Relaxed structures: amorphous Zn70In20Mg10 oxide

A learned potential made each cell by melting and quenching, and DFT then relaxed it at 0 K.

A cell of the glass, with its volume free (In10Mg5O54Zn34), relaxed in r2SCAN+rVV10:
103
Lattice="10.909 0 0 0 10.909 0 0 0 10.909" pbc="T T T"
O 9.946 3.597 0.363
Zn 9.511 7.493 0.391
O 0.285 0.444 0.457
Zn 2.028 1.216 0.631
O 6.732 4.217 0.56
O 2.524 8.717 0.6
O 8.04 9.082 0.742
Zn 2.232 6.737 0.759
O 5.419 7.456 0.797
O 3.632 5.245 1.053
Zn 0.772 9.481 1.144
Zn 9.971 1.847 1.278
Zn 2.542 3.705 1.336
Zn 4.285 8.976 1.405
O 8.013 1.791 1.471
Zn 7.211 7.52 1.527
In 7.244 10.836 1.556
Mg 10.278 4.769 1.947
O 8.897 6.481 1.857
O 5.199 10.594 1.898
O 0.808 6.334 2.034
O 2.995 1.902 2.104
Mg 7.336 3.471 2.264
In 4.813 6.145 2.544
O 1.049 3.781 2.581
O 0.356 9.123 3.013
O 10.476 1.472 3.125
Zn 10.468 7.329 3.079
O 3.693 8.058 3.099
O 8.974 4.087 3.267
O 6.258 4.788 3.319
In 4.126 0.649 3.416
O 6.574 7.489 3.388
Zn 1.464 2.049 3.497
Zn 1.692 5.327 3.565
Zn 7.976 5.742 3.675
O 8.052 10.407 3.724
Zn 2.196 9.113 3.896
In 10.16 10.616 4.024
O 2.196 0.162 4.2
O 3.594 5.344 4.171
Zn 5.208 8.511 4.273
Zn 7.988 8.515 4.293
O 4.98 2.18 4.439
Zn 9.857 2.88 4.488
O 9.221 7.078 4.484
Zn 5.119 4.099 4.724
O 5.056 10.288 4.973
O 0.678 5.661 5.193
O 0.868 2.493 5.361
Zn 6.958 10.773 5.482
Zn 3.437 6.656 5.623
O 2.526 8.424 5.72
O 8.844 2.486 6.036
O 10.781 10.238 5.954
Zn 9.951 6.188 6.079
O 5.13 7.635 6.081
O 7.657 9.013 6.139
Zn 1.459 0.733 6.168
In 1.547 4.218 6.42
In 4.779 1.776 6.468
O 5.752 3.765 6.554
Zn 0.935 8.662 6.682
In 4.143 9.419 6.831
Mg 7.658 3.761 6.939
O 8.101 5.73 6.851
Zn 6.845 7.345 6.882
Zn 9.273 9.4 7.047
O 3.245 0.371 7.142
O 6.342 0.614 7.148
O 3.127 3.004 7.112
O 2.991 5.611 7.153
O 10.281 7.671 7.412
Zn 10.056 2.458 7.526
O 0.018 4.219 7.842
Mg 4.44 4.326 7.874
O 0.629 1.304 8.147
Zn 8.688 6.386 8.548
O 1.368 9.279 8.515
Zn 7.547 1.086 8.572
O 8.945 10.497 8.625
O 8.282 2.863 8.677
Zn 3.226 6.641 8.746
O 4.187 8.422 8.743
In 2.596 1.929 8.803
O 7.284 7.771 8.86
O 4.902 5.647 9.202
Zn 0.396 7.544 9.169
O 4.6 2.794 9.424
In 10.876 10.636 9.373
Zn 2.899 9.477 9.72
Mg 7.691 9.47 9.75
O 1.687 6.233 9.847
Zn 5.638 7.311 9.768
In 0.362 4.479 9.854
O 9.86 6.119 9.941
O 6.683 0.19 10.213
O 3.224 0.419 10.194
Zn 5.079 1.104 10.192
O 1.825 3.055 10.465
Zn 8.126 3.495 10.458
O 10.627 8.803 10.563
Zn 5.03 4.366 10.658

A cell of the glass, with its volume free (In10Mg5O54Zn34), relaxed in r2SCAN+rVV10:
103
Lattice="10.763 0 0 0 10.763 0 0 0 10.763" pbc="T T T"
Zn 3.138 4.303 0.082
Zn 0.754 6.053 0.102
Zn 9.689 2.027 0.421
O 6.273 2.925 0.389
Zn 8.398 9.931 0.511
O 3.226 0.697 0.716
O 4.966 8.83 0.718
O 0.656 2.371 1.21
Zn 0.624 8.718 1.158
O 6.866 6.971 1.349
Zn 3.381 7.795 1.257
In 4.696 2.067 1.45
Mg 7.804 3.685 1.569
Zn 8.768 6.688 1.584
Zn 5.399 5.483 1.712
O 3.716 3.833 1.798
O 1.208 5.53 1.945
O 8.785 2.112 2.182
Zn 6.277 8.761 2.188
O 2.241 9.034 2.249
Zn 0.088 4.013 2.31
O 7.845 9.982 2.337
Zn 2.238 0.217 2.36
O 10.139 7.832 2.431
O 9.107 4.956 2.479
O 4.078 6.624 2.633
Zn 10.498 1.588 2.929
O 6.471 4.376 2.882
Zn 2.778 5.155 3.106
Zn 7.562 1.012 3.202
O 5.637 1.461 3.199
Zn 9.504 9.41 3.31
O 0.326 10.612 3.288
Zn 0.096 6.412 3.567
O 5.434 9.138 3.884
O 2.836 1.165 3.981
Zn 2.426 8.228 3.965
O 0.511 3.054 4.064
Zn 7.967 5.354 4.114
Zn 5.03 7.112 4.209
In 5.412 3.424 4.397
O 1.828 6.545 4.464
In 4.59 0.158 4.737
O 3.569 4.269 4.678
O 6.893 6.895 4.681
Mg 1.445 0.058 4.902
O 8.382 1.517 4.944
O 9.688 6.083 5.113
O 8.804 9.219 5.096
Mg 2.243 2.921 5.15
Mg 6.824 8.817 5.32
O 2.814 9.514 5.332
Zn 10.11 2.436 5.432
O 6.91 4.328 5.711
O 5.424 1.853 5.865
Zn 9.174 0.018 6.114
Zn 2.669 5.848 6.092
O 4.506 6.74 6.11
O 0.216 0.765 6.182
In 9.349 7.71 6.475
O 5.43 9.895 6.497
In 7.404 2.437 6.635
O 1.48 4.338 6.566
Mg 10.435 5.03 6.596
In 6.466 6.141 6.747
O 2.733 1.914 6.844
O 9.387 3.373 6.982
In 3.788 8.63 7.002
O 7.351 8.044 7.115
O 8.119 0.558 7.649
O 2.235 7.253 7.571
Zn 1.458 0.708 7.68
In 4.512 1.694 7.841
O 9.782 6.276 7.934
O 10.277 9.092 7.91
Zn 6.794 9.815 8.08
Zn 2.142 3.652 8.175
O 6.212 2.887 8.347
O 2.555 10.066 8.482
Zn 9.817 2.829 8.724
Zn 1.234 8.537 8.688
O 6.875 5.768 8.844
O 4.557 8.098 8.922
Zn 9.727 10.742 8.964
O 0.406 1.525 9.143
O 5.46 0.336 9.161
Zn 3.146 6.622 9.239
Zn 8.783 5.364 9.312
Zn 9.398 8.047 9.446
O 3.307 2.731 9.469
O 1.885 5.05 9.626
Zn 5.888 4.271 9.679
Zn 6.901 1.62 9.758
O 7.599 8.881 9.766
In 3.967 9.94 10.048
In 6.141 7.401 10.129
O 8.916 3.659 10.216
O 8.522 0.839 10.292
Zn 1.84 1.832 10.523
O 4.68 5.651 10.51
O 1.955 7.768 10.543
O 9.676 6.544 10.634
O 10.27 9.547 10.629

A cell of the glass, with its volume free (In10Mg4O53Zn34), relaxed in r2SCAN+rVV10:
101
Lattice="10.7178 0 0 0 10.7178 0 0 0 10.7178" pbc="T T T"
Mg 3.939 0.689 0.028
O 8.579 9.416 0.02
Zn 6.065 2.333 0.187
Mg 8.549 3.461 0.301
O 5.621 7.942 0.267
O 4.147 2.632 0.452
Zn 1.456 3.259 0.457
O 2.27 5.1 0.529
Zn 10.093 5.534 0.457
O 0.551 0.239 0.687
Zn 9.38 0.434 0.765
Mg 1.493 9.059 0.899
O 8.23 5.546 1.071
In 6.711 9.476 1.07
O 10.35 3.764 1.214
O 3.044 10.318 1.334
O 5.145 5.304 1.362
Zn 9.31 8.143 1.421
O 7.237 2.764 1.69
Zn 3.397 5.979 2.148
O 8.23 0.167 2.232
O 1.931 2.481 2.158
O 2.442 7.625 2.296
Zn 1.591 0.585 2.449
Zn 6.102 4.126 2.526
O 7.639 8.065 2.51
O 10.689 8.985 2.451
Zn 3.601 3.16 2.572
O 5.672 10.187 2.801
Zn 0.241 3.172 2.946
Zn 8.162 6.207 2.92
In 3.848 9.157 2.863
In 6.742 1.289 3.14
O 5.078 2.509 3.546
O 10.673 1.329 3.698
O 3.752 4.862 3.709
In 9.579 10.321 3.73
O 2.199 9.912 3.924
O 7.052 4.992 3.978
In 1.044 8.003 3.964
Zn 6.561 8.843 4.061
O 9.592 6.71 4.155
O 4.854 7.994 4.412
O 0.783 3.811 4.722
O 7.915 9.822 5.001
O 7.22 1.928 5.061
In 5.536 5.934 5.072
Mg 2.533 4.861 5.246
Zn 10.362 5.292 5.219
O 1.313 6.437 5.277
Zn 7.759 3.761 5.404
O 10.528 9.27 5.356
Zn 0.225 2.135 5.511
Zn 2.664 10.561 5.642
In 5.009 2.409 5.657
In 8.885 7.979 5.734
O 4.464 0.454 5.965
O 7.024 7.145 6.1
O 3.88 6.183 6.244
Zn 4.061 8.133 6.29
Zn 7.759 0.539 6.415
O 6.039 4.113 6.445
O 1.478 1.06 6.538
O 9.164 4.387 6.561
O 3.327 3.443 6.743
O 9.527 1.452 6.801
O 2.331 8.865 6.804
Zn 10.701 10.503 6.858
Zn 1.259 7.244 7.046
O 10.007 7.247 7.431
Zn 4.974 0.063 7.827
O 6.468 1.421 7.819
Zn 2.58 2.011 7.839
Zn 3.774 5.084 7.797
Zn 6.737 8.096 7.806
O 4.971 8.799 7.944
O 8.036 9.665 7.884
Zn 8.762 5.682 7.956
Zn 6.415 3.383 8.142
Zn 9.319 2.752 8.174
O 1.835 5.785 8.272
Zn 2.233 9.646 8.591
Zn 0.712 4.385 8.685
O 0.247 9.965 8.694
O 3.347 0.522 8.881
O 7.746 6.913 9.03
In 9.455 8.46 9.1
Zn 7.532 0.355 9.22
O 1.279 2.638 9.275
O 9.614 4.409 9.29
O 4.668 5.81 9.315
Zn 0.326 0.967 9.624
Zn 4.332 7.86 9.591
O 8.97 1.643 9.888
O 6.841 3.854 9.872
O 2.498 8.331 9.999
Zn 1.762 6.582 10.121
O 5.995 0.384 10.543
Zn 4.057 4.467 10.598
In 6.543 6.053 10.593
O 10.598 7.327 10.709

A cell of the glass, with its volume free (In10Mg5O54Zn34), relaxed in r2SCAN+rVV10:
103
Lattice="10.9295 0 0 0 10.9295 0 0 0 10.9295" pbc="T T T"
O 10.336 4.771 0.095
O 7.537 4.988 0.136
O 2.102 7.197 0.149
Zn 2.312 0.994 0.275
Zn 7.851 1.179 0.377
O 2.202 3.139 0.523
Zn 0.983 8.752 0.529
Zn 0.309 3.309 0.75
In 5.797 4.048 0.77
O 9.118 10.572 1.047
Zn 5.322 0.426 1.065
O 0.31 1.458 1.078
Zn 9.11 8.479 1.109
In 5.891 8.145 1.296
O 6.473 2.118 1.382
Zn 8.858 5.226 1.414
O 3.53 0.537 1.708
O 4.229 5.064 1.749
Zn 2.74 6.48 1.811
Zn 2.773 3.833 2.157
O 1.006 9.576 2.275
O 6.021 9.942 2.258
Zn 2.939 9.694 2.435
O 3.875 7.926 2.55
In 10.405 0.323 2.591
O 6.946 6.936 2.636
O 9.79 7.862 2.894
O 1.516 5.355 2.988
O 9.316 4.761 3.14
Zn 5.374 5.961 3.062
Zn 7.024 2.181 3.264
O 6.317 4.057 3.355
Zn 3.775 1.283 3.556
O 8.845 1.554 3.593
Zn 10.672 6.041 3.573
O 3.152 3.045 3.881
Zn 8.164 7.761 3.941
Mg 0.313 8.762 4.006
O 3.496 10.414 4.156
Zn 7.743 5.038 4.253
In 5.634 9.983 4.303
O 5.728 1.206 4.41
Zn 4.758 3.937 4.545
O 10.691 10.579 4.544
Zn 3.513 7.618 4.557
Zn 1.672 4.18 4.65
O 4.468 5.919 4.778
O 7.665 9.453 4.882
Zn 8.736 0.066 4.986
Zn 9.461 2.768 5.074
O 1.861 8.337 5.195
O 10.396 6.675 5.427
O 0.438 2.867 5.525
O 7.493 6.683 5.517
O 4.998 8.545 5.718
Zn 2.599 10.102 5.822
O 8.286 4.038 5.852
Zn 0.197 0.906 6.125
Mg 5.633 6.724 6.113
O 2.019 5.263 6.248
Mg 5.349 1.584 6.311
O 5.098 3.558 6.392
O 9.222 1.187 6.47
Zn 1.107 7.002 6.459
Zn 7.648 8.593 6.661
O 4.079 0.24 6.758
In 9.08 5.782 6.867
Zn 0.829 3.847 7.245
O 1.394 10.845 7.208
Zn 6.919 3.597 7.256
In 3.691 4.707 7.425
Mg 4.885 9.566 7.473
O 6.581 1.788 7.798
O 6.77 9.87 7.779
O 2.43 2.99 7.913
O 5.111 6.283 7.948
Mg 8.173 0.73 8.032
Zn 2.81 1.091 7.974
O 8.374 7.442 8.073
O 0.687 7.726 8.234
O 10.509 4.876 8.265
O 7.782 4.835 8.399
O 3.506 8.865 8.595
Zn 1.678 9.429 8.574
Zn 9.858 8.41 8.891
O 9.212 10.227 8.966
O 2.553 5.344 9.173
Zn 5.443 1.684 9.373
In 6.926 6.397 9.496
In 3.655 7.076 9.52
Zn 9.07 3.943 9.585
Zn 7.314 9.623 9.617
O 3.565 1.24 9.733
Zn 3.132 3.387 9.805
O 5.084 3.603 9.817
In 0.609 6.116 9.789
O 8.996 1.977 9.851
In 10.341 0.382 10.319
O 1.247 10.361 10.271
O 6.383 0.229 10.378
O 5.266 6.853 10.744
O 10.369 7.775 10.696
O 7.548 8.184 10.847

A cell of the glass, with its volume free (In8Mg5O50Zn33), relaxed in r2SCAN+rVV10:
96
Lattice="10.6102 0 0 0 10.6102 0 0 0 10.6102" pbc="T T T"
Mg 0.164 9 0.089
Zn 2.897 0.394 0.567
O 5.572 5.122 0.556
O 0.046 5.412 0.586
O 6.409 0.414 0.67
In 8.311 1.243 0.728
Zn 0.614 3.543 0.833
Mg 4.108 3.738 0.763
Zn 7.414 4.787 1.189
O 3.87 1.9 1.377
O 4.634 8.775 1.429
In 4.557 6.715 1.558
O 2.442 6.8 1.818
O 7.225 2.87 1.928
O 10.594 8.197 1.869
Zn 5.663 1.637 2.045
Zn 6.196 9.635 2.122
Zn 9.948 6.311 2.162
O 2.088 10.464 2.24
O 7.573 8.422 2.515
Zn 1.86 8.513 2.474
O 9.252 0.612 2.553
O 0.983 2.834 2.607
O 3.559 4.39 2.636
Zn 0.589 0.921 2.786
O 8.161 5.576 2.78
Zn 9.248 9.266 2.764
Zn 2.913 2.584 2.973
Mg 2.169 5.605 3.332
O 5.495 0.269 3.492
O 5.286 6.439 3.496
Zn 7.578 3.83 3.638
Zn 3.599 10.429 3.64
O 0.273 5.652 3.817
In 7.11 7.135 4.034
Zn 0.167 3.69 4.136
Zn 4.559 4.816 4.256
O 2.433 8.973 4.35
Zn 8.95 1.316 4.364
O 3.624 1.684 4.532
O 9.6 8.759 4.688
O 0.243 0.866 4.759
O 9.013 3.273 4.831
O 5.95 3.543 4.826
Zn 9.956 6.861 5.061
Mg 5.628 1.361 5.166
O 2.999 5.724 5.173
Zn 0.748 9.621 5.154
O 7.587 0.77 5.606
Zn 2.814 7.608 5.64
O 8.101 6.09 5.726
O 6.544 8.437 5.693
O 1.274 3.368 5.75
Zn 8.2 9.529 5.857
Zn 2.917 2.232 6.102
Zn 6.411 4.723 6.237
O 0.832 7.178 6.312
Zn 9.002 4.408 6.433
Zn 0.513 1.588 6.546
In 1.424 5.209 6.682
Zn 5.338 9.386 6.898
O 4.961 0.686 7.002
O 0.878 10.035 7.083
Zn 7.965 1.714 7.225
O 3.587 8.473 7.225
Zn 7.216 7.392 7.31
O 7.451 3.633 7.543
O 5.813 5.971 7.606
O 8.752 8.625 7.58
Mg 0.064 8.329 7.684
O 2.34 1.843 7.842
O 9.832 1.899 7.861
O 10.187 4.915 7.877
Zn 4.059 6.761 8.122
In 2.635 10.291 8.129
O 2.725 5.291 8.257
O 6.222 8.765 8.682
Zn 2.887 3.392 8.857
O 7.509 1.078 8.971
Zn 9.289 3.459 9.006
In 5.498 1.14 9.113
Zn 7.9 9.68 9.076
In 6.246 4.615 9.158
Zn 10.494 0.856 9.368
O 4.826 3.103 9.409
O 0.417 7.502 9.436
Zn 9.731 6.032 9.533
O 4.018 10.46 9.664
O 8.153 4.943 9.963
O 3.814 7.088 10.021
O 1.392 10.406 9.952
Zn 4.925 8.767 10.122
In 1.935 6.152 10.341
O 9.256 10.138 10.351
O 9.898 2.418 10.569
O 2.321 4.03 10.596

A cell of the glass, with its volume free (In10Mg5O54Zn34), relaxed in r2SCAN+rVV10:
103
Lattice="10.8299 0 0 0 10.8299 0 0 0 10.8299" pbc="T T T"
O 4.213 7.687 0.033
O 5.246 1.728 0.135
O 9.74 6.663 0.07
In 7.799 5.805 0.162
Mg 10.711 8.672 0.257
Zn 3.469 2.543 0.365
O 4.338 4.395 0.474
O 7.895 0.827 0.914
O 1.675 9.37 0.942
In 7.793 9.366 0.893
O 7.625 3.914 1.156
O 1.87 6.07 1.167
Mg 10.809 5.775 1.418
O 0.412 1.217 1.529
Zn 6 0.64 1.58
O 10.489 3.864 1.636
O 7.22 7.205 1.699
Zn 5.77 3.747 1.779
Zn 5.301 7.865 1.776
Zn 1.939 0.115 1.977
Zn 2.258 7.903 2.014
O 9.63 9.456 1.96
Mg 9.473 0.584 2.061
O 2.772 2.823 2.122
O 6.03 9.68 2.334
In 3.113 4.979 2.516
Zn 8.811 3.504 2.638
Zn 0.919 2.715 2.84
O 3.838 7.116 2.757
O 5.669 2.049 2.86
O 10.17 6.781 3.019
O 5.095 4.863 3.182
O 3.286 0.067 3.387
Zn 8.201 6.721 3.423
Zn 10.575 8.649 3.442
O 8.801 1.736 3.527
Zn 3.822 1.946 3.504
O 1.678 8.538 3.849
O 1.476 4.415 3.85
Zn 5.174 10.143 4.027
O 8.679 4.804 4.109
Zn 6.987 1.781 4.227
Zn 10.671 5.347 4.232
O 1.009 1.576 4.492
Zn 3.413 7.657 4.546
O 10.415 10.035 4.919
Zn 10.028 1.178 5.02
In 1.8 10.391 5.027
O 3.678 2.992 5.157
In 4.971 4.677 5.178
O 8.091 7.596 5.306
O 4.758 8.792 5.287
O 6.201 0.431 5.449
Zn 1.764 3.24 5.445
O 6.345 3.119 5.654
Zn 8.126 3.799 5.678
O 3.311 6.049 5.723
O 0.188 5.549 6.119
Zn 6.256 7.832 6.094
Zn 9.233 9.087 6.059
Zn 1.526 6.812 6.195
O 3.166 0.353 6.429
In 4.803 1.746 6.431
O 9.057 2.111 6.392
Zn 9.281 6.396 6.436
O 5.958 5.879 6.557
O 2.021 8.591 6.592
Zn 7.614 0.801 6.897
Mg 3.767 9.406 7.076
O 1.299 2.832 7.246
O 8.682 4.76 7.295
Zn 4.178 6.437 7.454
O 8.379 9.978 7.492
O 9.972 7.688 7.736
In 10.159 3.335 7.779
O 5.06 8.125 7.765
Zn 0.729 9.006 8.03
O 0.536 0.051 8.118
Zn 7.024 5.378 8.053
Mg 2.222 1.085 8.194
O 4.151 2.283 8.321
O 6.795 1.387 8.528
Zn 2.135 3.921 8.615
O 3.515 5.238 8.797
Zn 8.404 8.445 8.761
Zn 9.636 0.169 8.891
O 3.426 10.276 8.957
Zn 10.794 6.419 9.211
O 0.306 4.509 9.323
O 7.272 6.95 9.287
In 5.209 0.378 9.373
Zn 4.888 3.797 9.356
O 9.513 2.119 9.495
O 6.761 4.245 9.575
O 1.183 7.907 9.598
Zn 5.616 8.01 9.573
O 2.047 2.322 9.929
O 9.256 9.523 10.124
Zn 2.779 8.931 10.175
In 7.517 2.351 10.296
O 6.295 9.653 10.289
Zn 3.29 5.997 10.603
In 0.232 2.726 10.804
